Relaxed point defects in ScAl3N4 (Cm)

Each is one defect in a periodic cell, named by the atoms that it adds and removes. Nearby atoms may have rearranged, and its site needn't be the most stable one. Unless it was free, the lattice is the bulk crystal's, which may come from another functional.

Cu in place of one Al atom (Al26CuN36Sc9, charge -2), relaxed in r2SCAN:
72
Lattice="0 -9.616 0 8.8604 0 4.8886 -8.485 -4.808 4.9066" pbc="T T T"
Sc 0.003 -9.615 0.003
N 0.07 -7.993 1.186
N 0.057 -4.808 1.202
N 0.07 -1.622 1.185
Al 1.753 -7.993 2.028
Al 1.747 -4.807 2.024
Al 1.752 -1.622 2.03
Al -1.371 -8.009 2.368
Al -1.379 -4.808 2.385
Al -1.371 -1.606 2.369
N -1.428 -9.615 3.249
N 4.498 -8.023 3.397
N -1.283 -6.404 3.392
N 4.503 -4.808 3.395
N -1.282 -3.21 3.392
N 4.499 -1.597 3.395
N 1.343 -7.849 3.818
N 1.342 -1.761 3.82
N -4.469 -9.616 3.925
N 7.033 -9.616 3.887
N -4.51 -6.405 3.884
N 7.016 -6.426 3.905
N 1.229 -4.806 3.873
N -4.509 -3.21 3.884
N 7.015 -3.19 3.905
Al -5.396 -11.204 4.41
Cu 0.335 -9.607 4.448
Al -5.397 -8.028 4.408
Al 6.108 -8.015 4.405
Al 0.352 -6.416 4.386
Al -5.426 -4.808 4.403
Al 6.122 -4.808 4.396
Al 0.353 -3.195 4.387
Al 6.106 -1.602 4.405
Sc 3.031 -11.193 4.889
Sc -2.575 -9.617 4.898
Sc 3.029 -8.044 4.891
Sc -2.69 -6.413 4.896
Sc 3.044 -4.809 4.868
Sc -2.689 -3.201 4.895
N -2.641 -11.237 6.129
N -2.64 -7.995 6.128
N 3.134 -6.402 6.104
N -2.647 -4.808 6.119
N 3.136 -3.217 6.104
N 3.182 -9.619 6.17
N -5.781 -11.204 6.32
N -5.783 -8.027 6.318
N 5.759 -7.988 6.312
N -0.021 -6.405 6.349
N -5.801 -4.808 6.324
N 5.764 -4.809 6.328
N 5.759 -1.628 6.312
N -0.019 -3.21 6.35
N -0.049 -9.616 6.583
Al 4.821 -6.412 6.905
Al -0.957 -4.807 6.937
Al 4.823 -3.205 6.906
Al -0.953 -11.21 6.953
Al 4.887 -9.616 6.958
Al -0.953 -8.022 6.953
Al -4.087 -11.225 7.29
Al 1.7 -9.618 7.292
Al -4.088 -8.01 7.287
Al 1.706 -6.413 7.282
Al -4.097 -4.809 7.291
Al 1.708 -3.205 7.283
N 1.847 -11.235 8.311
N 1.844 -7.998 8.31
N 1.809 -4.809 8.299
Sc 0.382 -11.211 9.762
Sc 0.381 -8.021 9.762

Cu in place of one Al atom (Al26CuN36Sc9, atomic moments summing to 1.6 μB), loosely relaxed in r2SCAN:
72
Lattice="0 -9.616 0 8.8604 0 4.8886 -8.485 -4.808 4.9066" pbc="T T T"
N 0.063 -8.01 1.203
N 0.058 -4.815 1.214
N 0.069 -1.62 1.189
Al 1.746 -8.018 2.016
Al 1.75 -4.813 2.026
Al 1.76 -1.627 1.994
Al -1.363 -7.996 2.381
Al -1.384 -4.815 2.385
Al -1.358 -1.635 2.369
N -1.287 -9.633 3.345
N 4.502 -8.01 3.402
N -1.282 -6.411 3.407
N 4.511 -4.807 3.395
N -1.279 -3.219 3.398
N 4.506 -1.601 3.397
N 1.284 -1.702 3.819
N -4.49 -9.617 3.895
N 1.266 -7.935 3.872
N -4.52 -6.404 3.889
N 7.035 -6.41 3.885
N 1.26 -4.819 3.883
N -4.523 -3.205 3.888
N 7.029 -3.194 3.897
Al -5.418 -11.213 4.409
Cu 0.382 -9.651 4.412
Al -5.411 -8.017 4.405
Al 6.125 -8.012 4.401
Al 0.333 -6.392 4.415
Al -5.432 -4.806 4.405
Al 6.127 -4.804 4.398
Al 0.344 -3.229 4.391
Al 6.124 -1.595 4.403
Sc -2.659 -9.607 4.904
Sc 3.065 -8.02 4.895
Sc -2.707 -6.4 4.9
Sc 3.083 -4.81 4.887
Sc -2.704 -3.201 4.892
Sc 3.059 -1.604 4.875
N -2.642 -11.213 6.114
N 3.145 -9.623 6.114
N -2.642 -8.004 6.118
N 3.141 -6.414 6.109
N -2.645 -4.797 6.12
N 3.14 -3.203 6.103
N -5.794 -11.223 6.34
N -5.785 -8.03 6.325
N 5.772 -8.014 6.337
N -0.019 -6.396 6.348
N -5.8 -4.811 6.339
N 5.761 -4.808 6.33
N -0.015 -3.195 6.333
N 5.774 -1.605 6.335
N -0.038 -9.578 6.456
Al -0.96 -11.221 6.936
Al 4.838 -9.621 6.923
Al 4.827 -6.411 6.923
Al -0.956 -4.795 6.933
Al 4.827 -3.203 6.919
Al -0.967 -7.98 6.954
Al -4.082 -11.215 7.291
Al 1.714 -9.606 7.294
Al -4.084 -8.015 7.29
Al 1.707 -6.406 7.289
Al -4.085 -4.806 7.294
Al 1.707 -3.202 7.282
N 1.821 -11.214 8.297
N 1.83 -8.006 8.3
N 1.807 -4.802 8.297
N -1.45 -14.417 8.786
Sc 0.383 -11.218 9.781
Sc 0.385 -8.027 9.776
Sc 0.374 -4.812 9.789

Cu in place of one Al atom (Al26CuN36Sc9, charge +2), loosely relaxed in r2SCAN:
72
Lattice="0 -9.616 0 8.8604 0 4.8886 -8.485 -4.808 4.9066" pbc="T T T"
Sc 0.147 -0.054 0.172
N -0.017 -7.959 1.218
N -0.033 -1.731 1.249
N 0.032 -4.836 1.253
Al 1.687 -7.982 1.994
Al 1.724 -4.822 2.043
Al 1.636 -1.717 2.034
Cu 3.91 -0.492 2.227
Al -1.411 -8.013 2.419
Al -1.408 -4.827 2.426
Al -1.43 -1.657 2.442
N 4.788 -7.977 3.249
N -1.228 -9.628 3.378
N 4.515 -4.84 3.383
N 4.591 -1.723 3.436
N -1.338 -6.437 3.494
N -1.364 -3.26 3.506
N -4.51 -9.615 3.87
N 1.332 -8.021 3.866
N -4.492 -6.387 3.911
N 1.242 -4.826 3.897
N -4.545 -3.233 3.89
N 1.251 -1.647 3.889
Al -5.515 -4.816 4.295
Al -5.427 -11.209 4.386
Al 0.391 -9.629 4.389
Al -5.418 -8.02 4.415
Al 0.362 -6.438 4.397
Al 6.135 -4.833 4.396
Al 0.315 -3.232 4.413
Al 6.199 -1.634 4.413
Al 6.357 -8.075 4.475
Sc -2.667 -9.547 4.822
Sc 3.223 -8.041 4.804
Sc 3.082 -4.823 4.881
Sc 3.11 -1.629 4.861
Sc -2.794 -12.819 5.041
Sc -2.698 -6.298 5.024
N 3.145 -9.601 6.048
N -2.598 -11.128 6.052
N -2.642 -7.949 6.078
N 3.179 -6.477 6.061
N -6.144 -4.84 6.126
N 3.171 -3.22 6.095
N -5.81 -11.222 6.326
N 0.004 -9.601 6.318
N -5.802 -8.045 6.343
N 5.762 -8.035 6.311
N -0.016 -6.434 6.319
N 5.768 -4.832 6.327
N -0.013 -3.19 6.342
N 5.762 -1.62 6.34
Al -0.924 -11.187 6.911
Al 4.822 -9.641 6.902
Al -0.949 -8.03 6.923
Al 4.857 -6.426 6.921
Al 4.852 -3.223 6.917
N -3.6 -13.342 6.959
Al 1.752 -12.741 7.24
Al -4.086 -11.121 7.167
Al 1.725 -9.6 7.247
Al 1.752 -6.517 7.219
Al -0.313 -4.816 7.25
Al -4.076 -8.061 7.283
N 1.645 -4.826 8.139
N 1.829 -11.193 8.275
N 1.837 -8.025 8.296
N -1.426 -11.237 8.763
N -1.43 -8.062 8.763
N -1.303 -4.863 8.829
Sc 0.394 -11.196 9.772
Sc 0.372 -8.076 9.773

Cu in place of one Al atom (Al26CuN36Sc9, charge -4), loosely relaxed in r2SCAN:
72
Lattice="0 -9.616 0 8.8604 0 4.8886 -8.485 -4.808 4.9066" pbc="T T T"
N 0.063 -8.042 1.127
N 0.052 -4.776 1.154
N 0.087 -1.632 1.243
Al 1.723 -8.019 1.985
Al 1.727 -4.783 1.985
Al 1.757 -1.626 2.031
Al -1.369 -8.024 2.31
Al -1.378 -4.799 2.328
Al -1.352 -1.605 2.372
N -1.419 -9.606 3.25
N -1.292 -6.409 3.292
N 4.454 -7.999 3.419
N 4.456 -4.835 3.42
N -1.28 -3.223 3.395
N 4.497 -1.591 3.398
N 1.34 -7.849 3.78
N 1.236 -4.799 3.838
N 1.341 -1.764 3.834
N -4.404 -9.641 3.941
N 6.942 -9.575 3.873
N -4.445 -6.403 3.939
N 7.004 -6.427 3.927
N -4.462 -3.19 3.891
N 6.898 -3.237 3.919
Al 0.331 -6.407 4.293
Al -5.379 -11.203 4.402
Cu 0.38 -9.606 4.436
Al -5.329 -8.044 4.443
Al 6.072 -8.001 4.414
Al -5.379 -4.799 4.419
Al 6.082 -4.832 4.418
Al 0.356 -3.208 4.384
Al 6.113 -1.601 4.401
Sc -2.667 -12.8 4.911
Sc 3.041 -11.192 4.878
Sc -2.527 -9.611 4.919
Sc 2.985 -8.025 4.933
Sc -2.58 -6.409 4.92
Sc 3.009 -4.847 4.917
N -2.642 -8 6.145
N -2.665 -4.783 6.124
N 3.155 -3.206 6.085
N -2.638 -11.226 6.163
N 3.203 -9.639 6.16
N -0.134 -6.377 6.158
N 3.042 -6.415 6.192
N -5.795 -11.208 6.298
N -5.746 -8.026 6.344
N 5.726 -7.986 6.317
N -5.775 -4.811 6.34
N 5.725 -4.821 6.34
N 5.772 -1.628 6.32
N -0.015 -3.201 6.358
N -0.045 -9.588 6.616
Al -0.963 -4.829 6.945
Al 4.83 -3.201 6.908
Al -0.949 -11.195 6.987
Al 4.898 -9.623 6.965
Al -0.944 -7.956 7.003
Al 4.768 -6.42 6.951
Al -4.092 -14.412 7.31
Al -4.119 -11.223 7.293
Al 1.733 -9.632 7.305
Al -4.071 -8.021 7.319
Al 1.74 -3.187 7.282
Al 1.513 -6.428 7.474
N 1.87 -11.236 8.302
N 1.99 -8.114 8.33
N 1.927 -4.715 8.292
Sc 0.381 -7.898 9.62
Sc 0.373 -4.95 9.655
Sc 0.398 -11.214 9.772

Cu in place of one Al atom (Al26CuN36Sc9, charge -3, atomic moments summing to 0.6 μB), loosely relaxed in r2SCAN:
72
Lattice="0 -9.616 0 8.8604 0 4.8886 -8.485 -4.808 4.9066" pbc="T T T"
N 0.061 -8.024 1.15
N 0.051 -4.781 1.172
N 0.083 -1.621 1.265
Al 1.729 -8.005 2.004
Al 1.728 -4.793 2.004
Al 1.759 -1.623 2.048
Al -1.366 -8.016 2.341
Al -1.369 -4.8 2.361
Al -1.367 -1.602 2.384
N -1.434 -9.605 3.258
N 4.477 -8.012 3.406
N -1.283 -6.405 3.36
N 4.484 -4.82 3.405
N -1.285 -3.214 3.403
N 4.5 -1.596 3.39
N 1.337 -7.848 3.8
N 1.352 -1.766 3.846
N -4.447 -9.626 3.929
N 6.983 -9.593 3.87
N -4.488 -6.404 3.904
N 7.01 -6.425 3.913
N 1.23 -4.805 3.862
N -4.486 -3.199 3.888
N 6.961 -3.214 3.892
Al -5.391 -11.204 4.407
Cu 0.369 -9.61 4.438
Al -5.376 -8.036 4.418
Al 6.094 -8.008 4.408
Al 0.345 -6.414 4.362
Al -5.406 -4.799 4.412
Al 6.11 -4.816 4.406
Al 0.354 -3.202 4.389
Al 6.117 -1.601 4.392
Sc -2.681 -12.814 4.905
Sc 3.051 -11.194 4.888
Sc -2.565 -9.619 4.906
Sc 3.007 -8.033 4.908
Sc -2.66 -6.414 4.894
Sc 3.031 -4.824 4.889
N -2.64 -11.236 6.145
N -2.647 -8 6.125
N 3.09 -6.405 6.144
N -2.652 -4.806 6.115
N 3.149 -3.213 6.095
N 3.195 -9.625 6.164
N -5.793 -11.204 6.31
N -5.767 -8.026 6.328
N 5.745 -7.983 6.314
N -0.05 -6.404 6.3
N -5.788 -4.809 6.334
N 5.751 -4.813 6.336
N 5.767 -1.628 6.31
N -0.017 -3.21 6.353
N -0.052 -9.611 6.59
Al 4.796 -6.413 6.92
Al -0.963 -4.816 6.941
Al 4.829 -3.203 6.906
Al -0.952 -11.21 6.97
Al 4.896 -9.617 6.959
Al -0.962 -8.011 6.962
Al -4.105 -11.224 7.29
Al 1.712 -9.628 7.291
Al -4.082 -8.017 7.298
Al -4.092 -4.803 7.297
Al 1.724 -3.192 7.282
Al 1.633 -6.414 7.377
N 1.857 -11.233 8.305
N 1.91 -8.057 8.3
N 1.877 -4.755 8.285
Sc 0.382 -7.917 9.692
Sc 0.378 -4.912 9.724
Sc 0.388 -11.21 9.769

Cu in place of one Al atom (Al26CuN36Sc9, charge -1, atomic moments summing to 0.9 μB), loosely relaxed in r2SCAN:
72
Lattice="0 -9.616 0 8.8604 0 4.8886 -8.485 -4.808 4.9066" pbc="T T T"
N 0.068 -7.996 1.187
N 0.058 -4.809 1.209
N 0.068 -1.62 1.187
Al 1.75 -7.994 2.018
Al 1.749 -4.807 2.026
Al 1.75 -1.621 2.018
Al -1.363 -7.999 2.369
Al -1.381 -4.809 2.385
Al -1.364 -1.619 2.369
N -1.311 -9.617 3.301
N 4.501 -8.017 3.398
N -1.281 -6.405 3.398
N 4.507 -4.808 3.396
N -1.281 -3.212 3.398
N 4.501 -1.6 3.398
N 1.299 -7.884 3.831
N 1.301 -1.728 3.832
N -4.472 -9.616 3.904
N 7.034 -9.616 3.886
N -4.514 -6.405 3.891
N 7.019 -6.423 3.904
N 1.249 -4.807 3.881
N -4.514 -3.209 3.891
N 7.02 -3.193 3.904
Al -5.405 -11.209 4.408
Cu 0.365 -9.616 4.373
Al -5.404 -8.022 4.408
Al 6.117 -8.017 4.405
Al 0.347 -6.399 4.398
Al -5.428 -4.808 4.409
Al 6.123 -4.808 4.4
Al 0.347 -3.214 4.398
Al 6.117 -1.6 4.405
Sc 3.047 -11.217 4.883
Sc -2.612 -9.616 4.898
Sc 3.045 -8.016 4.882
Sc -2.695 -6.412 4.899
Sc 3.066 -4.808 4.882
Sc -2.695 -3.205 4.898
N -2.641 -11.225 6.121
N 3.137 -9.616 6.123
N -2.641 -8.008 6.121
N 3.141 -6.407 6.108
N -2.644 -4.808 6.121
N 3.141 -3.211 6.109
N -5.784 -11.206 6.326
N -5.784 -8.025 6.326
N 5.762 -8.008 6.329
N -0.02 -6.409 6.348
N -5.803 -4.808 6.337
N 5.762 -4.807 6.332
N -0.02 -3.207 6.348
N 5.762 -1.607 6.329
N -0.053 -9.616 6.523
Al 4.836 -9.615 6.929
Al 4.827 -6.412 6.919
Al -0.955 -4.808 6.938
Al 4.827 -3.203 6.92
Al -0.957 -11.212 6.954
Al -0.956 -8.02 6.954
Al -4.084 -11.219 7.289
Al 1.684 -9.617 7.29
Al -4.084 -8.014 7.289
Al 1.707 -6.413 7.286
Al -4.09 -4.809 7.291
Al 1.707 -3.205 7.286
N 1.838 -11.227 8.304
N 1.838 -8.007 8.305
N 1.811 -4.809 8.299
Sc 0.382 -11.21 9.767
Sc 0.383 -8.022 9.768
Sc 0.378 -4.808 9.792

Cu in place of one Al atom (Al26CuN36Sc9, charge +1, atomic moments summing to 2.4 μB), loosely relaxed in r2SCAN:
72
Lattice="0 -9.616 0 8.8604 0 4.8886 -8.485 -4.808 4.9066" pbc="T T T"
Sc 0.023 -0.004 0.018
N 0.054 -8.004 1.219
N 0.051 -4.812 1.219
N 0.052 -1.62 1.218
Al 1.729 -7.978 2.045
Al 1.737 -4.811 2.032
Al 1.727 -1.644 2.044
Al -1.385 -8.016 2.396
Al -1.389 -4.812 2.392
Al -1.385 -1.609 2.397
N -1.263 -9.62 3.392
N 4.535 -7.969 3.404
N -1.288 -6.415 3.414
N 4.509 -4.812 3.397
N -1.289 -3.21 3.416
N 4.536 -1.654 3.404
N -4.523 -9.618 3.887
N 7.064 -9.618 3.907
N 1.261 -8.009 3.892
N -4.523 -6.411 3.892
N 1.253 -4.81 3.887
N -4.526 -3.21 3.891
N 1.259 -1.611 3.891
Al -5.435 -11.217 4.403
Al 0.352 -9.617 4.401
Al -5.435 -8.02 4.402
Al 6.17 -8.017 4.418
Al 0.343 -6.41 4.406
Al -5.441 -4.811 4.366
Al 6.131 -4.81 4.4
Al 0.343 -3.211 4.407
Al 6.172 -1.603 4.418
Sc -2.714 -12.821 4.904
Sc 3.078 -11.217 4.894
Sc -2.692 -9.619 4.872
Sc 3.081 -8.02 4.896
Sc -2.711 -6.415 4.905
Sc 3.074 -4.81 4.893
N -2.642 -11.217 6.1
N 3.134 -9.619 6.106
N -2.643 -8.022 6.1
N 3.137 -6.419 6.107
N 3.137 -3.202 6.106
N -2.613 -4.811 6.173
N -5.801 -11.216 6.341
N -0.02 -9.618 6.333
N -5.801 -8.022 6.341
N 5.76 -8.015 6.33
N -0.025 -6.414 6.338
N -5.917 -4.811 6.291
N 5.758 -4.81 6.328
N -0.024 -3.206 6.339
N 5.76 -1.605 6.33
Al -0.956 -11.215 6.926
Al 4.824 -9.618 6.923
Al -0.956 -8.022 6.926
Al 4.828 -6.411 6.92
Al 4.828 -3.208 6.92
Al -0.896 -4.81 6.98
Al -4.084 -11.191 7.256
Al 1.694 -9.621 7.282
Al -4.085 -8.048 7.256
Al 1.699 -6.425 7.28
Cu -4.078 -4.812 7.311
Al 1.699 -3.199 7.281
N 1.807 -11.221 8.295
N 1.806 -8.019 8.294
N 1.789 -4.812 8.28
N -1.446 -11.219 8.782
N -1.445 -8.018 8.782
Sc 0.379 -11.214 9.786
Sc 0.381 -8.025 9.785

Cu in place of one Al atom (Al26CuN36Sc9, charge +4), loosely relaxed in r2SCAN:
72
Lattice="0 -9.616 0 8.8604 0 4.8886 -8.485 -4.808 4.9066" pbc="T T T"
Sc 0.204 -0.088 0.158
N -0.144 -7.958 1.138
N -0.042 -1.734 1.242
N 0.027 -4.819 1.258
Al 1.608 -7.973 1.982
Al 1.609 -1.745 2.044
Al 1.702 -4.8 2.058
Cu 3.874 -0.471 2.153
Al -1.42 -4.831 2.412
Al -1.445 -1.641 2.414
Al -1.412 -8.009 2.489
N 4.687 -7.928 3.161
N -1.227 -9.639 3.381
N 4.509 -4.812 3.388
N 4.598 -1.658 3.376
N -1.337 -6.42 3.505
N -1.359 -3.24 3.487
N 1.296 -8.018 3.849
N -4.504 -9.624 3.875
N -4.5 -6.394 3.918
N 1.24 -4.822 3.906
N -4.502 -3.255 3.913
N 1.261 -1.646 3.893
Al -5.515 -4.824 4.262
Al -5.405 -11.225 4.352
Al 0.381 -9.642 4.394
Al -5.423 -8.033 4.416
Al 0.354 -6.423 4.412
Al 6.132 -4.829 4.407
Al 0.327 -3.227 4.411
Al 6.21 -1.61 4.402
Al 6.71 -8.033 4.746
Sc -2.661 -9.584 4.814
Sc 3.17 -8.027 4.83
Sc -8.407 -11.14 4.861
Sc 3.073 -4.823 4.894
Sc 3.119 -1.618 4.855
Sc -2.71 -12.853 4.987
Sc -2.701 -6.354 5.012
N 3.144 -9.589 6.04
N -2.642 -11.195 6.053
N -2.647 -7.987 6.069
N 3.175 -6.479 6.068
N -6.188 -4.832 6.103
N 3.176 -3.208 6.085
N -5.843 -11.232 6.313
N -0.014 -9.623 6.32
N -0.026 -6.437 6.327
N 5.761 -4.834 6.325
N -0.045 -3.204 6.329
N 5.749 -1.613 6.317
N -5.802 -8.042 6.353
N 5.766 -8.034 6.358
Al -0.944 -11.204 6.919
Al 4.817 -9.642 6.907
Al -0.952 -8.043 6.921
Al 4.853 -6.422 6.931
Al 4.859 -3.223 6.91
Al -4.135 -10.949 7.077
N -3.443 -13.522 7.246
Al 1.748 -12.736 7.214
Al 1.718 -9.61 7.238
Al 1.75 -6.539 7.222
Al -4.079 -8.039 7.269
Al -0.266 -4.822 7.261
N 1.637 -4.827 8.102
N 1.854 -11.206 8.25
N 1.827 -8.044 8.3
N -1.413 -11.234 8.782
N -1.456 -8.052 8.756
N -1.301 -4.837 8.824
Sc 0.348 -8.071 9.761

Cu in place of one Al atom (Al26CuN36Sc9, charge +3, atomic moments summing to 0.7 μB), loosely relaxed in r2SCAN:
72
Lattice="0 -9.616 0 8.8604 0 4.8886 -8.485 -4.808 4.9066" pbc="T T T"
Sc 0.163 -0.05 0.176
N -0.041 -7.946 1.203
N -0.043 -1.728 1.241
N 0.03 -4.828 1.254
Al 1.659 -7.973 1.998
Al 1.715 -4.817 2.05
Al 1.61 -1.732 2.037
Cu 3.874 -0.497 2.168
Al -1.412 -8.014 2.428
Al -1.411 -4.83 2.421
Al -1.441 -1.647 2.425
N 4.808 -7.961 3.238
N -1.23 -9.63 3.375
N 4.51 -4.814 3.402
N 4.606 -1.67 3.393
N -1.338 -6.435 3.493
N -1.362 -3.248 3.499
N -4.508 -9.619 3.87
N 1.328 -8.022 3.869
N -4.494 -6.39 3.914
N 1.238 -4.825 3.902
N -4.526 -3.24 3.905
N 1.257 -1.647 3.893
Al -5.518 -4.82 4.28
Al -5.42 -11.214 4.383
Al 0.386 -9.631 4.39
Al -5.419 -8.026 4.415
Al 0.359 -6.437 4.401
Al 6.136 -4.819 4.407
Al 0.319 -3.23 4.414
Al 6.213 -1.617 4.404
Al 6.425 -8.052 4.533
Sc -2.665 -9.569 4.815
Sc 3.21 -8.04 4.816
Sc 3.069 -4.822 4.896
Sc 3.118 -1.625 4.854
Sc -2.755 -12.831 5.007
Sc -2.693 -6.333 5.014
N -2.63 -11.167 6.049
N 3.139 -9.601 6.042
N -2.646 -7.973 6.072
N 3.178 -6.482 6.064
N -6.173 -4.833 6.111
N 3.172 -3.211 6.095
N -5.805 -11.228 6.334
N -0.007 -9.613 6.317
N -5.804 -8.04 6.349
N 5.759 -8.034 6.319
N -0.026 -6.438 6.319
N 5.765 -4.832 6.33
N -0.034 -3.197 6.338
N 5.751 -1.616 6.325
Al -0.937 -11.193 6.908
Al 4.817 -9.64 6.902
Al -0.95 -8.038 6.921
Al 4.856 -6.425 6.925
Al 4.855 -3.222 6.916
N -3.485 -13.468 7.1
Al 1.748 -12.737 7.233
Al -4.098 -11.041 7.159
Al 1.719 -9.607 7.246
Al 1.75 -6.53 7.218
Al -4.077 -8.047 7.277
Al -0.276 -4.822 7.266
N 1.644 -4.828 8.126
N 1.836 -11.2 8.273
N 1.835 -8.034 8.296
N -1.43 -11.224 8.761
N -1.439 -8.053 8.758
N -1.298 -4.845 8.829
Sc 0.401 -11.179 9.765
Sc 0.362 -8.073 9.765
